Relaxed structures: Im-3m Mo(110) on Pnma LaBO3(100)

12 cells of Mo(110) on 2 of LaBO3(100), with [1-1-1] along [001]; the film is strained by +4.6% and −4.4% in the plane and +0.3% along its normal. The learned potential PET-MAD placed the film on the substrate, for up to three pairs of terminations. DFT then relaxed up to 6 Å on each side of the interface, with the rest of the substrate held and the rest of the film rigid, and the same atoms of each slab alone.

The interface (B28La28Mo72O84), relaxed in r2SCAN+rVV10:
212
Lattice="0 8.2355 0 -10.2166 0 0 0 0 46.08" pbc="T T F"
O -8.935 0.693 6.919
O -3.827 0.693 6.919
B -8.938 2.047 6.89
B -3.83 2.047 6.89
O -10.114 2.777 7.008
O -7.763 2.778 7.017
O -5.005 2.777 7.008
O -2.655 2.778 7.017
La -6.389 0.894 7.724
La -1.281 0.894 7.724
La -8.939 4.703 7.882
La -3.831 4.703 7.882
O -7.572 6.813 8.617
O -5.193 6.809 8.62
O -2.464 6.813 8.617
O -0.085 6.809 8.62
O -6.385 4.757 8.688
O -1.277 4.757 8.688
B -6.384 6.138 8.682
B -1.275 6.138 8.682
O -10.13 1.466 9.746
O -5.021 1.466 9.746
B -8.941 2.144 9.718
B -3.832 2.144 9.718
O -7.751 1.466 9.751
O -2.643 1.466 9.751
O -8.938 3.523 9.849
O -3.83 3.523 9.849
La -8.939 7.559 10.557
La -3.83 7.559 10.557
La -6.386 3.436 10.728
La -1.277 3.436 10.728
O -6.384 7.643 11.527
O -1.275 7.643 11.527
O -7.571 5.583 11.591
O -5.201 5.58 11.591
O -2.463 5.583 11.591
O -0.093 5.58 11.591
B -6.386 6.281 11.614
B -1.277 6.281 11.614
B -8.94 1.966 12.598
B -3.831 1.966 12.598
O -10.126 2.663 12.621
O -7.753 2.663 12.621
O -5.018 2.663 12.621
O -2.645 2.663 12.621
O -8.94 0.598 12.683
O -3.831 0.598 12.683
La -8.94 4.814 13.522
La -3.831 4.814 13.522
La -6.385 0.696 13.602
La -1.277 0.696 13.602
O -6.385 4.716 14.441
O -1.277 4.716 14.441
B -6.385 6.084 14.526
B -1.277 6.084 14.526
O -7.572 6.781 14.503
O -5.199 6.781 14.503
O -2.463 6.781 14.503
O -0.091 6.781 14.503
O -10.126 1.454 15.524
O -7.753 1.454 15.524
O -5.018 1.454 15.524
O -2.645 1.454 15.524
B -8.94 2.151 15.501
B -3.831 2.151 15.501
O -8.94 3.519 15.586
O -3.831 3.519 15.586
La -8.94 7.539 16.425
La -3.831 7.539 16.425
La -6.385 3.421 16.505
La -1.277 3.421 16.505
O -6.385 7.637 17.344
O -1.277 7.637 17.344
O -7.572 5.572 17.406
O -5.199 5.572 17.406
O -2.463 5.572 17.406
O -0.091 5.572 17.406
B -6.385 6.269 17.429
B -1.277 6.269 17.429
B -8.94 1.966 18.404
B -3.831 1.966 18.404
O -10.126 2.663 18.427
O -7.753 2.663 18.427
O -5.018 2.663 18.427
O -2.645 2.663 18.427
O -8.94 0.598 18.489
O -3.831 0.598 18.489
La -8.94 4.814 19.329
La -3.831 4.814 19.329
La -6.385 0.696 19.408
La -1.277 0.696 19.408
O -6.385 4.716 20.247
O -1.277 4.716 20.247
B -6.385 6.084 20.332
B -1.277 6.084 20.332
O -7.572 6.781 20.309
O -5.199 6.781 20.309
O -2.463 6.781 20.309
O -0.091 6.781 20.309
O -7.755 1.447 21.338
O -5.018 1.45 21.333
O -2.647 1.452 21.339
B -8.941 2.14 21.319
B -3.833 2.146 21.314
O -10.124 1.443 21.352
O -8.939 3.508 21.389
O -3.837 3.512 21.396
La -3.823 7.532 22.241
La -6.399 3.429 22.277
La -1.279 3.411 22.335
La -8.947 7.529 22.253
O -2.451 5.542 23.221
O -5.202 5.595 23.18
O -6.413 7.645 23.159
O -1.256 7.598 23.175
O -0.079 5.533 23.255
O -7.569 5.576 23.265
B -1.263 6.229 23.271
B -6.389 6.282 23.255
B -3.827 1.962 24.22
O -7.809 2.697 24.198
O -5.028 2.654 24.199
O -8.954 0.61 24.322
O -3.824 0.601 24.277
B -8.99 1.979 24.252
O -10.176 2.654 24.297
O -2.654 2.659 24.26
La -6.419 0.836 25.135
La -3.899 4.775 25.105
La -1.304 0.613 25.233
La -8.87 4.784 25.182
O -6.155 4.947 26.04
O -2.579 6.702 26.004
O -0.229 6.387 26.082
O -5.358 7.206 26.094
O -7.722 6.763 26.341
O -1.686 4.447 26.427
B -1.498 5.868 26.375
B -6.377 6.292 26.353
Mo -7.997 0.108 28.128
Mo -0.334 3.549 28.14
Mo -2.772 7.078 28.119
Mo -5.464 4.775 28.169
Mo -0.206 6.426 28.249
Mo -5.32 7.677 28.192
Mo -2.877 1.513 28.314
Mo -5.386 2.132 28.277
Mo -8.053 2.785 28.28
Mo -2.914 4.262 28.257
Mo -7.918 5.694 28.329
Mo -0.251 0.914 28.351
Mo -4.075 0.478 30.427
Mo -6.644 1.144 30.408
Mo -9.196 1.878 30.393
Mo -1.573 2.585 30.427
Mo -6.69 3.907 30.429
Mo -9.259 4.604 30.421
Mo -1.579 5.302 30.39
Mo -4.119 5.98 30.399
Mo -6.641 6.662 30.397
Mo -9.179 7.367 30.447
Mo -4.155 3.225 30.456
Mo -1.541 8.04 30.461
Mo -7.936 0.143 32.637
Mo -0.29 3.579 32.625
Mo -5.407 4.948 32.64
Mo -2.831 6.999 32.638
Mo -0.291 0.829 32.658
Mo -2.834 1.518 32.666
Mo -5.375 2.204 32.651
Mo -7.941 2.886 32.654
Mo -2.851 4.271 32.653
Mo -7.95 5.633 32.653
Mo -0.283 6.315 32.658
Mo -5.386 7.687 32.654
Mo -4.112 0.488 34.894
Mo -6.667 1.174 34.894
Mo -9.221 1.861 34.894
Mo -1.558 2.547 34.894
Mo -4.112 3.233 34.894
Mo -6.667 3.92 34.894
Mo -9.221 4.606 34.894
Mo -1.558 5.292 34.894
Mo -4.112 5.979 34.894
Mo -6.667 6.665 34.894
Mo -9.221 7.351 34.894
Mo -1.558 8.037 34.894
Mo -7.943 0.145 37.117
Mo -0.281 0.831 37.117
Mo -2.835 1.517 37.117
Mo -5.389 2.204 37.117
Mo -7.943 2.89 37.117
Mo -0.281 3.576 37.117
Mo -2.835 4.263 37.117
Mo -5.389 4.949 37.117
Mo -7.943 5.635 37.117
Mo -0.281 6.321 37.117
Mo -2.835 7.008 37.117
Mo -5.389 7.694 37.117
Mo -4.112 0.487 39.262
Mo -6.666 1.173 39.262
Mo -9.22 1.859 39.262
Mo -1.557 2.546 39.262
Mo -4.112 3.232 39.262
Mo -6.666 3.918 39.262
Mo -9.22 4.604 39.262
Mo -1.557 5.291 39.262
Mo -4.112 5.977 39.262
Mo -6.666 6.663 39.262
Mo -9.22 7.35 39.262
Mo -1.557 8.036 39.262

The strained slab of Im-3m Mo(110) alone (Mo72), relaxed in r2SCAN+rVV10:
72
Lattice="0 8.2355 0 -10.2166 0 0 0 0 24" pbc="T T F"
Mo -7.66 0.099 6.499
Mo 0.001 0.785 6.499
Mo -2.553 1.47 6.498
Mo -5.107 2.155 6.5
Mo -7.661 2.842 6.5
Mo -10.215 3.528 6.501
Mo -2.554 4.215 6.502
Mo -5.106 4.902 6.502
Mo -7.661 5.589 6.502
Mo -10.215 6.276 6.501
Mo -2.552 6.964 6.501
Mo -5.108 7.649 6.499
Mo -3.836 0.437 8.636
Mo -6.39 1.123 8.636
Mo -8.944 1.81 8.636
Mo -1.281 2.496 8.636
Mo -3.835 3.182 8.635
Mo -6.389 3.868 8.635
Mo -8.944 4.555 8.635
Mo -1.281 5.241 8.635
Mo -3.836 5.928 8.635
Mo -6.39 6.614 8.635
Mo -8.944 7.301 8.635
Mo -1.282 7.987 8.636
Mo -7.665 0.096 10.867
Mo -0.002 0.782 10.867
Mo -2.557 1.468 10.867
Mo -5.111 2.155 10.867
Mo -7.665 2.841 10.867
Mo -0.002 3.527 10.866
Mo -2.557 4.214 10.866
Mo -5.111 4.9 10.866
Mo -7.665 5.586 10.866
Mo -0.002 6.272 10.866
Mo -2.556 6.959 10.867
Mo -5.111 7.645 10.867
Mo -3.83 0.441 13.112
Mo -6.385 1.127 13.112
Mo -8.939 1.814 13.112
Mo -1.276 2.5 13.112
Mo -3.83 3.186 13.112
Mo -6.385 3.873 13.112
Mo -8.939 4.559 13.112
Mo -1.276 5.245 13.112
Mo -3.83 5.932 13.112
Mo -6.385 6.618 13.112
Mo -8.939 7.304 13.112
Mo -1.276 7.99 13.112
Mo -7.661 0.098 15.336
Mo -10.216 0.784 15.336
Mo -2.553 1.47 15.336
Mo -5.107 2.157 15.336
Mo -7.661 2.843 15.336
Mo -10.216 3.529 15.336
Mo -2.553 4.216 15.336
Mo -5.107 4.902 15.336
Mo -7.661 5.588 15.336
Mo -10.216 6.274 15.336
Mo -2.553 6.961 15.336
Mo -5.107 7.647 15.336
Mo -3.83 0.44 17.481
Mo -6.384 1.126 17.481
Mo -8.938 1.812 17.481
Mo -1.275 2.499 17.481
Mo -3.83 3.185 17.481
Mo -6.384 3.871 17.481
Mo -8.938 4.558 17.481
Mo -1.275 5.244 17.481
Mo -3.83 5.93 17.481
Mo -6.384 6.616 17.481
Mo -8.938 7.303 17.481
Mo -1.275 7.989 17.481
